Relaxed crystal structures

Sr2O(O3) (Cm), relaxed in r2SCAN:
{"group": "Cm", "cell": {"a": 6.728, "b": 3.856, "c": 7.8, "beta": 110.35}, "sites": [["Sr", "2a", 0.73, 0, 0.191], ["Sr", "2a", 0.2408, 0, 0.7971], ["O", "2a", -0.0069, 0, 0.0033], ["O", "2a", 0.4561, 0, 0.3503], ["O", "2a", 0.5112, 0, 0.6649], ["O", "2a", 0.6135, 0, 0.5312]]}

Sr2O(O3) (P63/mmc), relaxed in r2SCAN:
{"group": "P6_3/mmc", "cell": {"a": 3.86, "c": 7.716}, "sites": [["Sr", "2a", 0, 0, 0], ["O", "4f", "1/3", "2/3", 0.1534]]}

Sr2O(O3) (C2/m), relaxed in r2SCAN:
{"group": "C2/m", "cell": {"a": 5.031, "b": 5.045, "c": 8.057, "beta": 94.44}, "sites": [["Sr", "4i", 0.2752, 0, 0.1687], ["O", "4i", 0.7722, 0, 0.1398], ["O", "4i", 0.3814, 0, 0.5196]]}

Sr2O(O3) (P4332), relaxed in r2SCAN:
{"group": "P4_332", "cell": {"a": 6.622}, "sites": [["Sr", "4a", 0.125, 0.125, 0.125], ["O", "8c", 0.5587, 0.5587, 0.5587]]}

Sr2O(O3) (Cmmm), relaxed in r2SCAN:
{"group": "Cmmm", "cell": {"a": 3.534, "b": 7.61, "c": 3.38}, "sites": [["Sr", "2a", 0, 0, 0], ["O", "4j", 0, 0.4004, 0.5]]}

Sr2O(O3) (P-6m2), relaxed in r2SCAN:
{"group": "P-6m2", "cell": {"a": 3.788, "c": 3.987}, "sites": [["Sr", "1a", 0, 0, 0], ["O", "2h", "1/3", "2/3", 0.3143]]}
